Relaxed point defects in Rb3InSb2 (Ibam)

Each is one defect in a periodic cell, named by the atoms that it adds and removes. Nearby atoms may have rearranged, and its site needn't be the most stable one. Unless it was free, the lattice is the bulk crystal's, which may come from another functional.

Sb in place of one Rb atom (In8Rb23Sb17, charge +2), relaxed in r2SCAN:
48
Lattice="0 -8.8001 7.6055 0 -8.8001 -7.6055 15.7704 0 0" pbc="T T T"
In 0.005 -8.868 -5.7
Sb 7.943 -7.727 -5.715
Rb 5.238 -11.265 -4.094
Sb 6.459 -6.004 -4.009
Rb 2.723 -7.052 -3.855
Sb 9.391 -11.755 -3.82
Rb 13.012 -10.617 -3.806
Sb 1.554 -10.472 -3.805
Sb 14.288 -7.2 -3.818
Rb 10.778 -6.114 -3.728
Rb 8.006 -8.842 -2.194
In 7.727 -13.145 -1.969
Rb 15.758 -13.228 -1.915
In 0.009 -8.846 -1.923
In 8.042 -4.389 -1.85
Rb 15.737 -4.436 -1.896
Rb 5.027 -14.935 -0.065
Sb 6.343 -11.446 -0.067
Rb 10.684 -11.319 -0.069
Rb 2.706 -10.639 -0.059
Sb 9.45 -6.145 -0.058
Sb 1.477 -16 -0.001
Sb 14.27 -10.477 -0.012
Sb 1.489 -7.201 -0.012
Rb 13.101 -7.015 0.004
Rb 5.117 -6.448 0.018
Sb 6.315 -3.051 -0.022
Rb 2.734 -1.813 -0.019
Sb 14.241 -1.694 0.019
Rb 13.043 -15.875 0.063
Sb 9.334 -14.76 0.156
Rb 10.563 -2.5 0.251
Rb 0.006 -13.221 1.9
In 7.886 -12.832 1.892
In 0.003 -8.847 1.895
Rb 7.88 -8.781 1.916
In 7.889 -4.631 1.897
Rb 0.05 -4.423 1.907
Rb 13.053 -10.627 3.835
Sb 1.49 -10.478 3.818
Sb 14.282 -7.192 3.802
Rb 2.702 -7.046 3.839
Rb 10.643 -6.376 3.794
Sb 9.414 -11.454 3.873
Rb 5.068 -11.385 3.854
Sb 6.341 -6.141 3.873
In 15.74 -8.845 5.725
Rb 7.751 -8.88 6.009

Sb in place of one Rb atom (In8Rb23Sb17, charge -2), relaxed in r2SCAN:
48
Lattice="0 -8.8001 7.6055 0 -8.8001 -7.6055 15.7704 0 0" pbc="T T T"
In 15.678 -9.06 -5.559
Rb 2.867 -6.962 -3.984
Sb 9.543 -11.722 -3.766
Sb 1.689 -10.473 -3.787
Rb 10.589 -6.28 -3.839
Rb 5.286 -11.608 -3.747
Sb 14.281 -7.256 -3.713
Sb 6.51 -5.931 -3.67
Rb 13.057 -10.711 -3.61
Rb 7.987 -8.868 -2.22
In 8.008 -13.362 -1.871
Rb 0.121 -13.187 -1.88
In 0.138 -8.835 -1.861
Rb 0.137 -4.487 -1.887
In 8.014 -4.299 -1.847
Sb 6.571 -11.597 -0.061
Rb 10.681 -11.433 -0.052
Sb 9.533 -6.056 -0.056
Sb 3.136 -14.507 0.036
Rb 2.92 -10.791 -0.034
Sb 14.336 -10.471 0.029
Sb 1.693 -7.23 0.003
Rb 13.115 -7.009 -0.003
Rb 5.261 -6.148 -0.035
Sb 14.231 -1.896 0.043
Rb 2.934 -1.37 0.017
Sb 0.781 -16.024 0.054
Rb 12.971 -15.997 0.067
Sb 9.569 -14.859 0.1
Sb 6.512 -2.701 0.109
Rb 10.57 -2.481 0.254
Rb 6.197 -16.185 0.749
Rb 8.011 -8.847 1.766
Rb 0.146 -13.16 1.936
In 7.984 -13.16 1.924
In 0.166 -8.823 1.904
Rb 0.236 -4.495 1.939
In 8.012 -4.495 1.915
Rb 5.199 -11.43 3.661
Rb 13.073 -10.689 3.674
Rb 10.711 -6.321 3.746
Sb 9.537 -11.518 3.791
Sb 14.328 -7.234 3.753
Sb 6.588 -6.216 3.769
Sb 1.627 -10.476 3.86
Rb 2.979 -7.025 4.175
In 15.666 -9.028 5.64
Rb 8.179 -8.868 5.782

Sb in place of one Rb atom (In8Rb23Sb17, charge +1, atomic moments summing to 0.4 μB), relaxed in r2SCAN:
48
Lattice="0 -8.8001 7.6055 0 -8.8001 -7.6055 15.7704 0 0" pbc="T T T"
In 0.005 -8.866 -5.703
Sb 7.954 -7.706 -5.708
Rb 5.257 -11.281 -4.081
Sb 6.429 -5.977 -4.003
Sb 9.394 -11.758 -3.803
Rb 13.014 -10.612 -3.816
Sb 1.551 -10.483 -3.806
Sb 14.288 -7.194 -3.813
Rb 2.713 -7.058 -3.845
Rb 10.774 -6.114 -3.742
Rb 7.998 -8.825 -2.212
In 7.753 -13.186 -1.949
Rb 15.743 -13.233 -1.91
In 0.007 -8.849 -1.918
In 8.01 -4.431 -1.876
Rb 15.759 -4.441 -1.892
Sb 6.345 -11.436 -0.078
Rb 10.676 -11.298 -0.085
Rb 2.701 -10.646 -0.061
Sb 9.453 -6.146 -0.051
Sb 1.485 -15.991 0
Rb 5.037 -14.941 -0.043
Sb 14.272 -10.495 -0.007
Sb 1.497 -7.199 -0.011
Rb 13.099 -7.02 0.005
Rb 5.13 -6.461 0.024
Sb 6.313 -3.048 -0.043
Rb 2.734 -1.812 -0.014
Sb 14.235 -1.701 0.014
Rb 13.054 -15.873 0.06
Sb 9.363 -14.734 0.148
Rb 10.536 -2.514 0.239
Rb 0.011 -13.223 1.897
In 7.886 -12.813 1.89
In 0.006 -8.849 1.899
Rb 7.881 -8.78 1.915
In 7.88 -4.615 1.894
Rb 0.038 -4.438 1.9
Rb 13.059 -10.636 3.831
Sb 1.507 -10.479 3.819
Sb 14.262 -7.205 3.799
Rb 2.692 -7.03 3.832
Rb 10.632 -6.377 3.793
Rb 5.083 -11.356 3.874
Sb 9.411 -11.445 3.881
Sb 6.336 -6.154 3.865
In 15.746 -8.844 5.72
Rb 7.762 -8.863 6.028

Sb in place of one Rb atom (In8Rb23Sb17, charge -1, atomic moments summing to 0.4 μB), loosely relaxed in r2SCAN:
48
Lattice="0 -8.8001 7.6055 0 -8.8001 -7.6055 15.7704 0 0" pbc="T T T"
In 0.073 -8.827 -5.593
Rb 2.879 -6.869 -3.945
Sb 14.31 -7.093 -3.812
Rb 10.551 -6.416 -3.813
Rb 5.107 -11.865 -3.674
Sb 9.543 -11.855 -3.682
Rb 13.078 -10.583 -3.657
Sb 1.66 -10.345 -3.729
Sb 6.497 -6.086 -3.658
Rb 7.813 -9.071 -2.241
In 8.009 -13.581 -1.885
In 0.089 -8.676 -1.882
In 7.978 -4.376 -1.861
Rb 15.725 -4.323 -1.936
Rb 0.295 -13.144 -1.802
Sb 6.203 -12.109 -0.062
Sb 9.459 -6.155 -0.053
Rb 13.153 -15.773 0.048
Sb 3.458 -13.67 0.012
Rb 10.803 -11.646 -0.032
Sb 14.385 -10.366 0.038
Rb 2.877 -10.225 -0.013
Rb 13.076 -6.97 -0.008
Sb 1.518 -6.939 0.014
Rb 5.239 -6.178 -0.025
Rb 2.822 -1.954 0.009
Sb 1.675 -16.101 0.061
Sb 9.527 -15.057 0.109
Sb 6.527 -2.779 0.135
Sb 14.335 -1.608 0.058
Rb 10.586 -2.535 0.311
Rb 5.939 -16.244 0.63
Rb 7.861 -9.08 1.657
In 7.967 -13.386 1.936
Rb 0.302 -13.139 1.859
In 0.111 -8.661 1.943
In 7.993 -4.57 1.94
Rb 0.066 -4.338 2.016
Rb 5.047 -11.648 3.546
Sb 9.502 -11.638 3.71
Rb 13.092 -10.57 3.739
Rb 10.678 -6.473 3.721
Sb 6.607 -6.393 3.734
Sb 1.581 -10.372 3.816
Sb 14.352 -7.081 3.879
Rb 3.019 -6.986 4.183
In 0.065 -8.812 5.702
Rb 8.157 -9.012 5.772

Rb in place of one Sb atom (In8Rb25Sb15, charge +2), loosely relaxed in r2SCAN:
48
Lattice="0 -8.8001 7.6055 0 -8.8001 -7.6055 15.7704 0 0" pbc="T T T"
In 15.767 -8.826 -5.958
Rb 7.992 -8.799 -5.555
Rb 12.758 -10.246 -4.033
Sb 14.446 -7.046 -3.995
Sb 1.387 -10.41 -3.869
Rb 5.134 -11.359 -3.814
Sb 6.396 -6.091 -3.682
Rb 10.711 -6.102 -3.691
Sb 9.318 -11.586 -3.638
Rb 2.77 -7.073 -3.534
Rb 14.804 -12.77 -2.074
In 15.669 -8.72 -1.931
In 7.749 -13.148 -1.768
In 7.922 -4.434 -1.788
Rb 15.76 -4.374 -1.845
Rb 7.801 -8.835 -1.741
Rb 2.528 -10.775 -0.467
Rb 5.121 -5.974 -0.071
Sb 1.507 -7.177 0.034
Rb 12.776 -15.969 0.1
Sb 9.285 -14.769 0.102
Rb 10.677 -11.413 0.101
Sb 9.355 -6.071 0.143
Sb 6.443 -2.71 0.121
Rb 10.468 -2.649 0.084
Sb 13.982 -1.857 0.077
Rb 2.846 -1.818 0.125
Rb 5.335 -15.09 0.232
Sb 6.156 -11.533 0.202
Sb 14.327 -10.248 0.214
Rb 13.015 -6.874 0.229
Rb 0.011 -4.458 1.934
In 7.84 -13.134 2.046
Rb 0.262 -12.993 1.958
Rb 8.063 -8.817 2.037
In 7.838 -4.444 2.043
In 0.11 -8.706 2.127
Rb 4.228 -8.722 2.069
Sb 9.382 -11.559 3.929
Sb 6.205 -6.052 3.918
Rb 12.974 -10.54 3.954
Rb 10.63 -6.15 3.978
Rb 5.146 -11.588 4.12
Sb 1.604 -10.257 4.146
Sb 14.373 -7.169 4.104
Rb 2.372 -6.486 4.5
Rb 7.878 -8.773 5.792
In 15.69 -8.873 6.128

Rb in place of one Sb atom (In8Rb25Sb15, charge -2), relaxed in r2SCAN:
48
Lattice="0 -8.8001 7.6055 0 -8.8001 -7.6055 15.7704 0 0" pbc="T T T"
Rb 7.871 -8.842 -5.709
In 0.122 -8.648 -5.702
Rb 13.037 -10.57 -3.982
Sb 9.441 -11.497 -3.833
Sb 6.357 -6.052 -3.827
Rb 10.605 -6.136 -3.754
Rb 5.015 -11.499 -3.725
Sb 1.467 -10.588 -3.67
Sb 14.064 -7.148 -3.655
Rb 2.767 -7.156 -3.529
Rb 15.36 -13.156 -1.989
In 7.966 -13.125 -1.955
In 15.676 -8.853 -1.924
Rb 7.95 -8.755 -1.926
Rb 0.008 -4.47 -1.899
In 7.845 -4.362 -1.902
Rb 12.997 -16.045 -0.017
Rb 2.363 -15.313 -0.049
Rb 5.773 -15.021 0.019
Sb 9.48 -14.784 0.008
Sb 6.49 -11.492 0.001
Rb 10.624 -11.325 0.002
Rb 2.741 -10.656 -0.007
Sb 14.115 -10.42 -0.01
Sb 1.508 -7.237 -0.015
Rb 12.961 -6.97 0
Rb 5.158 -6.2 -0.009
Sb 9.332 -6.024 0.007
Sb 6.277 -2.744 0.007
Rb 10.726 -2.682 0.004
Rb 2.559 -1.782 0
Sb 14.33 -1.74 -0.002
In 15.681 -8.864 1.9
Rb 7.908 -8.752 1.94
Rb 0.054 -4.466 1.889
In 7.831 -4.374 1.915
Rb 15.358 -13.197 1.96
In 7.968 -13.108 1.965
Rb 2.776 -7.192 3.508
Rb 5.008 -11.51 3.733
Sb 1.44 -10.619 3.654
Sb 14.085 -7.158 3.652
Sb 9.45 -11.482 3.842
Sb 6.332 -6.055 3.847
Rb 10.619 -6.14 3.753
Rb 13.053 -10.563 3.961
Rb 7.882 -8.836 5.719
In 0.141 -8.667 5.692

Rb in place of one Sb atom (In8Rb25Sb15, charge +3, atomic moments summing to 0.3 μB), loosely relaxed in r2SCAN:
48
Lattice="0 -8.8001 7.6055 0 -8.8001 -7.6055 15.7704 0 0" pbc="T T T"
In 15.652 -8.996 -5.661
Rb 7.951 -8.795 -5.563
Rb 12.596 -10.147 -3.852
Sb 14.458 -7.036 -3.942
Rb 5.162 -11.37 -3.809
Sb 1.421 -10.481 -3.764
Sb 6.413 -6.073 -3.683
Rb 10.666 -6.098 -3.706
Sb 9.295 -11.588 -3.645
Rb 2.839 -7.111 -3.515
Rb 14.729 -12.763 -2.095
In 15.711 -8.708 -1.863
Rb 0.038 -4.39 -1.851
In 7.75 -13.159 -1.762
In 7.926 -4.411 -1.782
Rb 7.812 -8.817 -1.744
Rb 2.578 -10.799 -0.392
Rb 5.166 -5.989 -0.087
Sb 1.557 -7.158 0.043
Rb 12.805 -15.943 0.109
Sb 9.306 -14.776 0.105
Rb 10.614 -11.414 0.082
Sb 9.383 -6.032 0.135
Sb 6.42 -2.707 0.118
Rb 10.482 -2.604 0.093
Rb 2.824 -1.792 0.12
Sb 14.1 -1.794 0.106
Rb 5.348 -15.071 0.233
Sb 6.184 -11.527 0.199
Sb 14.302 -10.241 0.205
Rb 12.976 -6.873 0.252
Rb 0.268 -13.002 1.933
Rb 0.046 -4.48 1.937
In 7.85 -13.132 2.041
Rb 8.105 -8.795 2.023
In 7.83 -4.438 2.027
In 0.128 -8.696 2.069
Rb 4.299 -8.716 2.07
Rb 12.882 -10.544 3.759
Sb 9.375 -11.547 3.929
Sb 6.222 -6.053 3.916
Sb 14.338 -7.165 4.038
Rb 10.58 -6.149 3.99
Rb 5.173 -11.576 4.119
Sb 1.638 -10.278 4.069
Rb 2.404 -6.462 4.444
In 15.574 -8.999 5.847
Rb 7.864 -8.771 5.795

Rb in place of one Sb atom (In8Rb25Sb15, charge +1, atomic moments summing to 0.3 μB), relaxed in r2SCAN:
48
Lattice="0 -8.8001 7.6055 0 -8.8001 -7.6055 15.7704 0 0" pbc="T T T"
In 15.709 -8.856 -5.982
Rb 7.894 -8.776 -5.588
Rb 12.794 -10.333 -3.988
Sb 14.409 -7.079 -3.999
Sb 1.392 -10.392 -3.926
Rb 5.094 -11.4 -3.833
Sb 9.293 -11.561 -3.671
Sb 6.387 -6.07 -3.691
Rb 10.72 -6.104 -3.704
Rb 2.731 -7.042 -3.613
Rb 15.036 -12.83 -1.986
In 15.667 -8.748 -1.937
Rb 15.762 -4.404 -1.874
In 7.754 -13.127 -1.77
Rb 7.859 -8.792 -1.786
In 7.93 -4.433 -1.8
Rb 2.613 -10.843 -0.485
Rb 5.118 -6.015 -0.105
Sb 1.502 -7.212 0.016
Rb 12.777 -16.01 0.088
Sb 9.282 -14.768 0.094
Rb 10.666 -11.391 0.093
Sb 9.382 -6.058 0.127
Sb 6.424 -2.743 0.105
Rb 10.43 -2.605 0.086
Sb 13.939 -1.959 0.096
Rb 2.876 -1.682 0.118
Sb 6.295 -11.42 0.208
Sb 14.283 -10.238 0.209
Rb 13.053 -6.83 0.249
Rb 5.138 -14.869 0.26
Rb 0.338 -13.075 1.882
In 7.866 -13.112 2.046
Rb 0.084 -4.487 1.961
In 7.838 -4.462 2.03
Rb 8.113 -8.772 2.059
In 0.098 -8.724 2.129
Rb 4.165 -8.677 2.126
Sb 9.397 -11.538 3.939
Rb 13.015 -10.597 3.936
Sb 6.214 -6.054 3.916
Rb 10.656 -6.115 3.985
Rb 5.111 -11.592 4.091
Sb 14.337 -7.19 4.105
Sb 1.57 -10.277 4.16
Rb 2.356 -6.528 4.748
Rb 7.807 -8.757 5.806
In 15.638 -8.917 6.16

Rb in place of one Sb atom (In8Rb25Sb15, charge -1, atomic moments summing to 0.4 μB), relaxed in r2SCAN:
48
Lattice="0 -8.8001 7.6055 0 -8.8001 -7.6055 15.7704 0 0" pbc="T T T"
Rb 7.91 -8.838 -5.695
In 0.151 -8.64 -5.688
Rb 13.039 -10.568 -3.979
Sb 9.42 -11.52 -3.85
Rb 10.615 -6.154 -3.756
Sb 6.402 -6.041 -3.826
Rb 5.021 -11.48 -3.732
Sb 1.464 -10.584 -3.667
Sb 14.083 -7.17 -3.672
Rb 2.775 -7.154 -3.486
Rb 15.329 -13.149 -1.996
In 7.971 -13.127 -1.938
In 15.676 -8.853 -1.911
Rb 7.921 -8.777 -1.926
Rb 15.76 -4.456 -1.891
In 7.845 -4.352 -1.886
Rb 12.998 -16.034 -0.02
Rb 2.333 -15.292 -0.043
Rb 5.786 -15.058 0.016
Sb 9.473 -14.788 0.009
Sb 6.446 -11.528 0.001
Rb 10.623 -11.335 0.006
Rb 2.72 -10.643 -0.007
Sb 14.104 -10.423 -0.004
Sb 1.498 -7.217 -0.013
Rb 12.957 -6.99 -0.003
Rb 5.144 -6.187 -0.01
Sb 9.309 -6.028 0.008
Sb 6.266 -2.727 0.002
Rb 10.779 -2.71 0.006
Rb 2.52 -1.823 -0.004
Sb 14.359 -1.691 0.001
In 7.969 -13.116 1.948
In 15.681 -8.858 1.896
Rb 7.882 -8.774 1.938
Rb 0.033 -4.455 1.882
In 7.829 -4.361 1.899
Rb 15.328 -13.174 1.974
Rb 2.786 -7.19 3.466
Sb 1.446 -10.613 3.65
Rb 5.017 -11.486 3.745
Sb 14.101 -7.155 3.652
Rb 10.621 -6.156 3.746
Sb 6.381 -6.044 3.85
Sb 9.43 -11.513 3.853
Rb 13.046 -10.559 3.962
Rb 7.929 -8.832 5.709
In 0.162 -8.652 5.674

Rb in place of one In atom (In7Rb25Sb16, charge -2), relaxed in r2SCAN:
48
Lattice="0 -8.8001 7.6055 0 -8.8001 -7.6055 15.7704 0 0" pbc="T T T"
Rb 0.009 -8.793 -5.711
Rb 7.862 -8.797 -5.701
Sb 9.402 -11.55 -3.821
Rb 12.976 -10.435 -3.769
Rb 2.791 -7.149 -3.756
Sb 6.368 -6.046 -3.806
Rb 5.158 -11.486 -3.731
Rb 10.612 -6.113 -3.746
Sb 14.002 -6.94 -3.46
Sb 1.77 -10.646 -3.448
In 7.929 -13.202 -1.901
Rb 15.604 -13.186 -1.907
Rb 7.91 -8.799 -1.925
In 15.768 -8.795 -1.948
Rb 0.151 -4.397 -1.905
In 7.856 -4.393 -1.901
Sb 1.757 -15.725 -0.368
Sb 14.009 -1.857 -0.352
Rb 5.154 -14.918 -0.075
Rb 10.618 -2.676 -0.056
Rb 2.789 -1.627 -0.054
Rb 12.985 -15.957 -0.036
Sb 9.41 -14.842 0.02
Sb 6.435 -11.538 -0.008
Rb 10.67 -11.41 0.038
Sb 14.216 -10.423 0.023
Sb 1.555 -7.165 0.018
Rb 5.105 -6.184 0.012
Sb 9.342 -6.055 0.002
Sb 6.366 -2.75 0.009
Rb 2.729 -10.678 0.091
Rb 13.048 -6.906 0.087
Rb 0.006 -13.256 1.894
In 7.883 -13.187 1.904
In 0.003 -8.795 1.894
Rb 7.861 -8.798 1.902
In 7.877 -4.412 1.904
Rb 0.005 -4.328 1.898
Rb 13.041 -10.689 3.707
Rb 2.734 -6.902 3.7
Sb 9.339 -11.525 3.8
Rb 5.11 -11.416 3.785
Sb 1.562 -10.411 3.776
Sb 14.21 -7.182 3.77
Rb 10.663 -6.178 3.767
Sb 6.434 -6.073 3.813
Rb 7.913 -8.797 5.73
In 15.767 -8.794 5.744

Rb in place of one In atom (In7Rb25Sb16, charge -1, atomic moments summing to 0.4 μB), relaxed in r2SCAN:
48
Lattice="0 -8.8001 7.6055 0 -8.8001 -7.6055 15.7704 0 0" pbc="T T T"
Rb 0.007 -8.793 -5.711
Rb 7.864 -8.796 -5.699
Sb 9.404 -11.545 -3.82
Sb 6.368 -6.051 -3.804
Rb 5.172 -11.468 -3.728
Rb 12.946 -10.45 -3.694
Rb 2.823 -7.135 -3.678
Rb 10.599 -6.127 -3.746
Sb 1.72 -10.639 -3.418
Sb 14.045 -6.943 -3.435
In 7.934 -13.201 -1.901
Rb 15.539 -13.191 -1.911
Rb 7.912 -8.798 -1.923
In 15.764 -8.786 -1.909
Rb 0.21 -4.394 -1.911
In 7.853 -4.393 -1.9
Sb 1.712 -15.736 -0.394
Sb 14.056 -1.852 -0.378
Rb 12.953 -15.941 -0.115
Rb 5.169 -14.932 -0.075
Rb 10.607 -2.662 -0.056
Rb 2.82 -1.652 -0.135
Sb 9.412 -14.843 0.021
Sb 6.428 -11.549 -0.008
Rb 10.63 -11.4 0.049
Sb 14.211 -10.417 0.035
Sb 1.563 -7.169 0.028
Rb 5.148 -6.191 0.025
Sb 9.346 -6.048 0.003
Sb 6.362 -2.749 0.009
Rb 2.755 -10.679 0.111
Rb 13.021 -6.901 0.106
Rb 0.007 -13.228 1.895
In 7.883 -13.194 1.906
In 0.003 -8.794 1.894
Rb 7.863 -8.796 1.906
Rb 0.003 -4.357 1.896
In 7.878 -4.402 1.905
Rb 13.017 -10.694 3.693
Rb 2.758 -6.898 3.684
Sb 9.344 -11.532 3.802
Rb 5.155 -11.406 3.775
Sb 1.568 -10.409 3.76
Sb 14.204 -7.187 3.756
Rb 10.624 -6.189 3.756
Sb 6.43 -6.063 3.814
Rb 7.914 -8.797 5.726
In 15.766 -8.799 5.701

In in place of one Sb atom (In9Rb24Sb15, charge -2), relaxed in r2SCAN:
48
Lattice="0 -8.8001 7.6055 0 -8.8001 -7.6055 15.7704 0 0" pbc="T T T"
In 0.135 -8.677 -5.767
Rb 7.808 -8.81 -5.716
Rb 13.096 -10.587 -3.895
Rb 5.069 -11.451 -3.785
Sb 9.421 -11.521 -3.822
Rb 2.725 -7.031 -3.817
Rb 10.651 -6.162 -3.788
Sb 6.387 -6.059 -3.796
Sb 1.501 -10.479 -3.738
Sb 14.174 -7.171 -3.725
In 7.911 -13.183 -1.919
Rb 15.611 -13.201 -1.929
Rb 7.94 -8.786 -1.925
In 15.741 -8.816 -1.898
Rb 0.022 -4.413 -1.895
In 7.889 -4.395 -1.899
Rb 13.056 -15.905 -0.001
In 1.64 -15.763 -0.01
Rb 5.155 -14.919 -0.007
Sb 9.407 -14.843 0.007
Sb 6.438 -11.515 -0.008
Rb 10.644 -11.411 0.003
Rb 2.678 -10.738 -0.008
Sb 14.181 -10.436 0.004
Sb 1.56 -7.198 -0.008
Rb 13.03 -6.987 -0.001
Rb 5.136 -6.216 -0.004
Sb 9.398 -6.051 -0.001
Sb 6.346 -2.784 0.002
Rb 10.704 -2.641 0.003
Rb 2.718 -1.707 -0.024
Sb 14.298 -1.684 0.002
In 7.897 -13.182 1.916
Rb 15.618 -13.199 1.925
Rb 7.907 -8.783 1.921
In 15.75 -8.813 1.894
Rb 0.069 -4.409 1.889
In 7.885 -4.398 1.899
Sb 1.48 -10.495 3.745
Sb 14.18 -7.155 3.711
Rb 5.062 -11.453 3.786
Sb 9.414 -11.519 3.81
Rb 2.738 -7.041 3.824
Rb 10.657 -6.163 3.782
Sb 6.391 -6.061 3.804
Rb 13.089 -10.574 3.875
Rb 7.838 -8.811 5.718
In 0.122 -8.678 5.757

In in place of one Rb atom (In9Rb23Sb16, charge +2), loosely relaxed in r2SCAN:
48
Lattice="0 -8.8001 7.6055 0 -8.8001 -7.6055 15.7704 0 0" pbc="T T T"
In 15.655 -8.912 -5.622
Rb 7.749 -8.79 -5.635
Rb 2.899 -6.915 -4.086
Sb 14.311 -7.032 -3.975
Sb 1.604 -10.318 -3.891
Rb 5.138 -11.387 -3.787
Rb 10.626 -6.217 -3.812
Sb 9.308 -11.587 -3.61
Rb 12.87 -10.473 -3.63
Sb 6.461 -6.24 -3.531
Rb 0.061 -13.054 -2.09
Rb 0.106 -4.325 -2.054
In 0.037 -8.656 -2.018
In 7.946 -13.408 -1.774
In 7.898 -4.498 -1.75
Rb 7.788 -9.004 -1.613
In 4.504 -14.471 -1.126
Sb 1.995 -15.566 -0.314
Sb 14.468 -1.447 -0.202
Rb 13.09 -15.733 -0.102
Rb 2.658 -10.52 -0.099
Sb 14.296 -10.345 -0.144
Sb 1.5 -7.054 -0.123
Rb 2.886 -1.506 -0.07
Sb 5.977 -12.215 0.041
Rb 12.993 -6.976 0.041
Rb 5.064 -6.154 -0.024
Rb 10.728 -2.659 0.033
Sb 9.514 -14.928 0.109
Sb 6.373 -2.825 0.11
Rb 10.741 -11.517 0.218
Sb 9.255 -6.171 0.303
Rb 0.11 -13.071 1.739
Rb 0.067 -4.255 1.748
In 0.013 -8.72 1.773
In 7.793 -13.527 2.019
In 7.896 -4.302 2.004
Rb 7.4 -8.968 2.055
Rb 2.689 -6.928 3.403
Sb 1.591 -10.33 3.648
Sb 14.348 -7.034 3.707
Sb 9.222 -11.622 3.822
Rb 13.017 -10.441 3.777
Rb 5.077 -11.663 3.939
Rb 10.708 -6.21 3.857
Sb 6.123 -6.178 4.128
In 0.23 -8.596 5.521
Rb 7.804 -8.828 5.897

In in place of one Rb atom (In9Rb23Sb16, charge +1, atomic moments summing to 0.4 μB), relaxed in r2SCAN:
48
Lattice="0 -8.8001 7.6055 0 -8.8001 -7.6055 15.7704 0 0" pbc="T T T"
In 0.079 -8.717 -5.79
Rb 7.692 -8.762 -5.695
Rb 2.893 -6.914 -4.057
Sb 14.33 -7.037 -3.962
Sb 1.577 -10.318 -3.902
Rb 5.118 -11.404 -3.773
Rb 13.002 -10.473 -3.815
Rb 10.64 -6.2 -3.808
Sb 9.339 -11.562 -3.688
Sb 6.449 -6.177 -3.6
Rb 0.051 -13.078 -2.043
In 0.044 -8.669 -2.024
Rb 0.059 -4.324 -1.994
In 7.955 -13.327 -1.812
In 7.901 -4.476 -1.779
Rb 7.818 -8.961 -1.704
In 4.831 -14.754 -0.81
Sb 1.726 -15.737 -0.179
Rb 13.052 -15.747 -0.067
Rb 2.664 -10.52 -0.075
Sb 14.305 -10.352 -0.125
Sb 1.493 -7.066 -0.081
Rb 2.889 -1.593 -0.088
Sb 14.35 -1.503 -0.098
Sb 6.049 -12.058 0.03
Rb 13.016 -6.966 -0.004
Rb 5.068 -6.166 -0.034
Sb 9.485 -14.894 0.078
Rb 10.741 -11.481 0.124
Sb 6.365 -2.832 0.082
Rb 10.625 -2.642 0.09
Sb 9.295 -6.152 0.212
Rb 0.069 -13.076 1.78
In 0.006 -8.731 1.814
Rb 0.058 -4.284 1.798
In 7.816 -13.431 1.98
Rb 7.513 -8.938 1.98
In 7.829 -4.39 2.014
Rb 2.689 -6.953 3.604
Sb 1.56 -10.365 3.703
Sb 14.312 -7.062 3.736
Sb 9.258 -11.587 3.814
Rb 12.968 -10.478 3.809
Rb 10.668 -6.213 3.824
Rb 5.089 -11.602 3.894
Sb 6.223 -6.11 4.009
In 0.096 -8.694 5.586
Rb 7.763 -8.802 5.856

One Rb vacancy (In16Rb47Sb32, charge -1), relaxed in r2SCAN:
95
Lattice="0 -8.8001 15.211 0 8.8001 15.211 -15.7704 -8.8001 0" pbc="T T T"
In -15.744 -8.8 1.901
In -7.886 -4.317 1.9
Rb -12.994 -7.017 3.806
Sb -9.429 -5.933 3.784
Sb -6.34 -2.712 3.812
Rb -2.75 -1.784 3.798
In -15.756 -8.801 5.707
In -7.898 -4.357 5.682
Rb -12.978 -10.577 7.577
Sb -14.249 -7.15 7.61
Rb -10.592 -6.203 7.554
Sb -6.404 -6.056 7.555
Sb -9.388 -2.738 7.633
Rb -5.142 -2.639 7.597
Sb -1.5 -1.649 7.605
Rb -2.768 1.771 7.62
Rb -7.888 -8.801 9.429
Rb -15.766 -13.201 9.508
In -15.768 -8.798 9.507
Rb -15.766 -4.4 9.508
In -7.872 -4.4 9.506
Rb -7.889 0 9.586
Rb -10.629 -11.443 11.42
Sb -14.268 -10.448 11.412
Sb -1.502 -7.151 11.411
Rb -13 -7.027 11.397
Rb -5.143 -6.158 11.417
Sb -9.384 -6.065 11.38
Rb -2.792 -1.779 11.434
Sb -14.25 -1.65 11.403
Sb -1.52 1.649 11.401
Sb -6.405 -2.744 11.458
Rb -10.592 -2.6 11.46
Rb -5.18 2.597 11.456
Rb -7.882 -8.801 13.283
In -7.898 -4.443 13.333
Rb -0.004 -4.401 13.309
In -0.016 -0.001 13.307
Rb -0.004 4.4 13.302
Rb -7.883 -0.002 13.661
Sb -14.238 -15.953 15.207
Sb -9.432 -11.514 15.199
Rb -5.131 -11.34 15.208
Rb -13.02 -10.582 15.213
Sb -14.291 -7.153 15.21
Rb -2.75 -7.019 15.215
Rb -10.64 -6.261 15.205
Sb -6.339 -6.088 15.201
Sb -9.431 -2.87 15.232
Rb -12.993 -1.781 15.208
Sb -1.531 -1.649 15.209
Rb -2.777 1.781 15.21
Sb -6.339 2.868 15.232
Sb -1.479 7.153 15.213
Rb -5.275 -2.526 15.363
Rb -10.492 2.522 15.363
Rb -15.766 -13.199 17.111
Rb -7.889 -8.8 17.112
In -7.884 -4.484 17.113
Rb -15.766 -4.399 17.115
In -0.023 0 17.112
Rb -10.49 -2.524 18.864
Rb -5.275 2.529 18.864
Rb -10.638 -11.341 19.019
Sb -14.291 -10.447 19.014
Sb -1.48 -7.155 19.013
Rb -13.02 -7.015 19.012
Rb -5.132 -6.261 19.017
Sb -9.431 -6.086 19.024
Sb -6.339 -2.868 18.995
Rb -2.776 -1.782 19.015
Sb -14.24 -1.648 19.018
Sb -1.531 1.647 19.016
Rb -7.881 0.001 20.566
Rb -7.883 -8.8 20.944
In -7.87 -4.443 20.893
Rb -0.004 -4.4 20.922
In -0.016 0 20.918
Rb -0.003 4.4 20.916
Rb -13.002 -10.571 22.828
Sb -14.27 -7.151 22.813
Rb -10.629 -6.16 22.805
Sb -6.383 -6.062 22.847
Sb -9.364 -2.744 22.764
Rb -5.178 -2.597 22.772
Sb -1.521 -1.648 22.824
Rb -2.792 1.776 22.792
In -7.901 -4.401 24.718
In 0.001 -0.001 24.719
Rb -12.977 -7.021 26.649
Sb -6.385 -2.737 26.589
Rb -2.769 -1.774 26.605
Sb -9.365 -6.057 26.672
In -15.755 -8.8 28.518
In -7.87 -4.358 28.544
